Relaxed structures from a DFT study of an O vacancy in amorphous Ga-Zn oxide (Ga:Zn = 5:1)

They can include metastable forms and reference structures, such as a clean host or a free molecule. Learned potentials proposed many of the starting structures, and made any amorphous part.

A periodic cell (Ga60O101Zn12), relaxed in r2SCAN:
173
Lattice="12.78 0 0 0 12.78 0 0 0 12.78" pbc="T T T"
O 12.084 0.096 0.06
Zn 9.451 3.872 0.163
O 12.149 5.357 0.223
Ga 1.036 6.125 0.299
Ga 10.017 8.668 0.282
O 6.823 5.207 0.447
O 1.825 4.468 0.525
O 10.961 10.312 0.639
O 4.96 2.186 0.726
Ga 7.227 9.249 0.653
O 8.231 2.401 0.81
O 8.406 7.807 0.821
O 10.971 2.702 0.907
Ga 0.07 3.466 0.93
O 2.219 12.53 0.961
Zn 4.877 4.294 1.285
Ga 8.038 12.368 1.379
Ga 0.526 0.186 1.514
Zn 4.017 0.534 1.51
O 9.596 5.271 1.523
Ga 8.012 6.148 1.463
Ga 4.571 7.542 1.547
Ga 6.576 2.2 1.606
O 11.031 8.189 1.844
O 7.813 10.603 1.845
Ga 1.474 8.707 1.863
O 1.279 6.805 1.998
O 6.137 8.379 2.039
O 9.514 0.268 2.233
O 0.767 1.958 2.188
Ga 9.677 2.149 2.243
O 4.348 5.908 2.234
O 3.336 8.815 2.164
O 6.713 0.506 2.288
Zn 10.925 6.344 2.32
Ga 11.586 9.972 2.395
O 12.634 4.409 2.669
O 12.325 11.91 2.675
O 6.008 3.492 2.774
O 4.507 11.966 2.925
O 3.787 1.816 3.232
Ga 1.399 5.425 3.23
O 7.312 6.187 3.178
O 0.4 9.328 3.247
O 8.706 3.302 3.434
Ga 8.488 10.408 3.537
O 10.986 1.741 3.647
Ga 2.042 1.976 3.621
O 10.292 10.645 3.571
Ga 10.812 12.547 3.595
Ga 6.725 7.899 3.799
Ga 12.244 3.022 3.901
O 2.756 4.346 3.854
Ga 7.126 4.5 3.903
Ga 5.941 12.705 3.948
Ga 3.807 9.014 3.965
O 8.422 8.674 4.114
Zn 4.219 5.749 4.199
O 10.722 6.601 4.296
Ga 3.279 12.008 4.284
Ga 4.861 2.766 4.423
O 1.764 0.273 4.46
O 5.515 9.327 4.509
O 7.461 11.656 4.467
O 3.239 7.386 4.597
O 2.682 10.299 4.635
O 6.351 1.618 4.795
O 0.975 2.77 4.906
O 5.491 4.466 4.993
O 0.845 5.675 4.991
Ga 0.926 9.783 4.979
Ga 9.441 3.576 5.087
Ga 9.848 7.996 5.125
O 11.221 3.945 5.249
Ga 11.858 5.671 5.37
O 8.153 4.822 5.52
O 6.286 7.226 5.517
O 10.394 12.46 5.454
O 4.575 12.581 5.469
Ga 2.092 4.187 5.714
O 0.106 11.177 5.795
O 11.243 8.908 5.939
O 3.652 2.62 5.99
Ga 0.838 0.04 6.116
O 9.055 2.179 6.202
O 1.14 8.335 6.151
Ga 7.618 11.421 6.28
Ga 7.25 1.659 6.433
Ga 2.693 7.23 6.429
Ga 5.629 8.853 6.393
O 3.288 5.466 6.498
Ga 7.462 6.213 6.513
Zn 10.986 10.822 6.456
Ga 10.454 1.039 6.638
O 8.927 7.395 6.65
O 8.983 10.283 6.648
Ga 3.9 0.94 6.778
O 12.339 1.297 6.814
O 6.11 10.586 6.949
Zn 4.971 4.402 6.998
O 11.843 6.271 7.112
Ga 12.396 8.053 7.127
O 3.96 8.473 7.082
O 2.265 0.088 7.275
O 7.28 0.07 7.339
O 6.241 2.785 7.376
O 1.293 4.04 7.419
Ga 8.477 8.876 7.718
Ga 0.059 2.717 7.935
O 6.311 5.695 7.867
O 6.735 8.369 7.994
O 11.803 11.33 8.344
O 4.548 0.315 8.414
O 9.946 0.879 8.396
O 11.223 3.55 8.427
Ga 5.782 11.658 8.458
Ga 11.196 5.376 8.587
O 2.043 7.453 8.571
Ga 3.269 9.026 8.729
O 1.858 10.304 8.663
Ga 2.582 3.731 8.838
O 4.406 3.757 8.889
O 12.152 8.561 8.856
Ga 2.888 11.973 8.898
Ga 5.935 7.088 9.025
O 1.416 2.288 9.112
O 9.659 6.302 9.077
Ga 6.179 2.998 9.177
O 4.29 10.662 9.195
Zn 9.64 2.607 9.319
O 9.151 9.328 9.334
Ga 0.15 10.199 9.268
O 7.986 3.712 9.402
Ga 11.062 12.625 9.386
O 4.532 7.999 9.843
Zn 10.502 8.071 9.802
Ga 1.285 6.518 9.922
O 12.274 5.887 10.017
O 6.989 11.404 9.978
Ga 8.411 5.349 10.079
O 2.16 4.912 10.238
O 12.19 0.923 10.31
O 2.058 12.555 10.45
O 6.838 6.327 10.502
O 6.316 1.929 10.647
Ga 8.643 10.626 10.551
Ga 1.262 1.451 10.755
O 10.226 11.653 10.764
O 9.763 2.044 11.197
O 0.072 10.235 11.174
O 2.884 2.294 11.348
O 9.649 4.982 11.404
Ga 4.52 8.929 11.461
Zn 7.95 1.584 11.639
Zn 4.674 1.67 11.614
Ga 11.186 5.96 11.588
O 1.334 7.289 11.665
O 10.831 7.752 11.663
O 2.91 9.779 11.657
Ga 6.152 11.684 11.652
Ga 2.791 4.044 11.779
Ga 11.404 1.65 11.956
O 0.247 2.579 12.046
Ga 5.745 5.901 11.951
Zn 2.834 11.75 12.046
O 4.489 4.6 12.104
O 8.611 9.736 12.126
Ga 11.547 11.309 12.052
O 4.637 12.521 12.125
Ga 1.248 9.15 12.241
O 5.885 9.913 12.246
O 7.638 12.544 12.386
O 4.761 7.405 12.498

A periodic cell (Ga60O101Zn12), relaxed in HSE06:
173
Lattice="12.78 0 0 0 12.78 0 0 0 12.78" pbc="T T T"
O 12.073 0.089 0.063
Zn 9.461 3.89 0.188
O 12.15 5.341 0.201
Ga 1.023 6.12 0.303
Ga 10.014 8.674 0.277
O 6.815 5.221 0.443
O 1.816 4.468 0.51
O 10.989 10.301 0.621
O 4.972 2.182 0.731
Ga 7.227 9.26 0.658
O 8.23 2.407 0.811
O 8.396 7.816 0.811
O 10.966 2.702 0.904
Ga 0.069 3.461 0.922
O 2.216 12.532 0.956
Zn 4.888 4.298 1.284
Ga 8.037 12.371 1.383
Ga 0.524 0.184 1.504
Zn 4.005 0.549 1.518
O 9.577 5.297 1.532
Ga 7.99 6.165 1.459
Ga 4.58 7.545 1.544
Ga 6.581 2.198 1.616
O 7.814 10.609 1.849
O 11.006 8.211 1.851
Ga 1.474 8.696 1.867
O 1.269 6.796 1.999
O 6.138 8.386 2.046
O 9.512 0.271 2.232
O 0.769 1.944 2.187
Ga 9.676 2.146 2.239
O 4.356 5.914 2.228
O 3.334 8.8 2.168
O 6.724 0.509 2.299
Zn 10.862 6.389 2.357
Ga 11.586 9.985 2.388
O 12.641 4.388 2.656
O 12.322 11.913 2.669
O 6.014 3.49 2.774
O 4.505 11.987 2.931
O 3.773 1.836 3.237
Ga 1.377 5.414 3.225
O 7.302 6.194 3.176
O 0.398 9.334 3.241
O 8.704 3.302 3.426
Ga 8.49 10.412 3.537
O 10.988 1.741 3.636
Ga 2.03 1.962 3.624
O 10.288 10.657 3.556
Ga 10.813 12.552 3.587
Ga 6.729 7.908 3.804
Ga 12.239 3.022 3.895
O 2.744 4.366 3.86
Ga 7.118 4.506 3.899
Ga 3.808 9.011 3.962
Ga 5.944 12.705 3.951
O 8.424 8.683 4.124
Zn 4.208 5.743 4.185
O 10.707 6.614 4.322
Ga 3.283 12.006 4.289
Ga 4.857 2.758 4.436
O 1.772 0.27 4.477
O 5.509 9.321 4.515
O 7.456 11.646 4.471
O 3.251 7.391 4.604
O 2.682 10.297 4.619
O 6.345 1.611 4.801
O 0.972 2.779 4.893
O 5.483 4.462 4.986
O 0.82 5.668 4.98
Ga 0.932 9.778 4.973
Ga 9.427 3.571 5.079
O 11.204 3.949 5.228
Ga 9.835 8.005 5.152
Ga 11.843 5.667 5.375
O 10.419 12.461 5.449
O 8.147 4.824 5.509
O 6.296 7.237 5.518
O 4.577 12.574 5.469
Ga 2.077 4.204 5.706
O 0.123 11.167 5.802
O 11.236 8.907 5.95
O 3.664 2.606 5.997
Ga 0.844 0.03 6.127
O 1.138 8.328 6.147
O 9.059 2.169 6.187
Ga 7.613 11.413 6.282
Ga 7.253 1.653 6.432
Ga 2.701 7.236 6.422
Ga 5.624 8.85 6.395
O 3.27 5.471 6.501
Ga 7.455 6.21 6.509
Zn 10.993 10.823 6.458
Ga 10.463 1.04 6.629
O 8.915 7.393 6.665
O 8.975 10.277 6.655
Ga 3.901 0.927 6.777
O 12.348 1.298 6.808
Zn 4.963 4.396 6.994
O 6.116 10.577 6.96
O 11.84 6.272 7.111
Ga 12.397 8.051 7.124
O 3.957 8.474 7.087
O 2.269 0.085 7.283
O 7.288 0.065 7.329
O 6.262 2.787 7.378
O 1.303 4.021 7.411
Ga 8.463 8.878 7.726
Ga 0.064 2.715 7.93
O 6.301 5.702 7.859
O 6.728 8.364 7.995
O 11.809 11.333 8.347
O 4.553 0.295 8.405
O 9.967 0.885 8.386
O 11.239 3.557 8.425
Ga 5.78 11.642 8.466
Ga 11.208 5.378 8.591
O 2.042 7.466 8.592
Ga 3.269 9.023 8.734
O 1.863 10.306 8.674
Ga 2.583 3.726 8.837
O 12.146 8.571 8.843
O 4.404 3.74 8.876
Ga 2.893 11.969 8.901
Ga 5.937 7.086 9.026
O 1.405 2.299 9.12
O 9.673 6.29 9.09
Ga 6.188 3.003 9.172
O 4.288 10.655 9.197
Zn 9.651 2.609 9.318
O 9.137 9.316 9.342
Ga 0.154 10.198 9.263
O 7.994 3.717 9.397
Ga 11.065 12.627 9.384
O 4.541 8.002 9.846
Zn 10.505 8.07 9.8
Ga 1.294 6.518 9.933
O 12.28 5.895 10.017
O 6.992 11.401 9.983
Ga 8.417 5.344 10.084
O 2.168 4.913 10.23
O 12.199 0.9 10.322
O 2.075 12.564 10.449
O 6.834 6.31 10.494
O 6.321 1.951 10.648
Ga 8.646 10.62 10.552
Ga 1.269 1.45 10.754
O 10.232 11.64 10.751
O 9.772 2.022 11.186
O 0.081 10.233 11.167
O 2.888 2.303 11.338
O 9.649 4.978 11.41
Ga 4.526 8.931 11.461
Zn 7.955 1.588 11.644
Zn 4.681 1.673 11.617
Ga 11.184 5.958 11.582
O 1.33 7.283 11.673
O 10.815 7.743 11.665
O 2.918 9.774 11.67
Ga 6.161 11.683 11.656
Ga 2.792 4.048 11.774
Ga 5.74 5.904 11.945
Ga 11.406 1.64 11.955
Ga 11.555 11.308 12.038
Zn 2.848 11.752 12.045
O 0.25 2.557 12.055
O 4.482 4.612 12.106
O 8.615 9.751 12.135
O 4.648 12.522 12.111
Ga 1.251 9.145 12.236
O 5.893 9.914 12.242
O 7.635 12.548 12.395
O 4.778 7.414 12.499
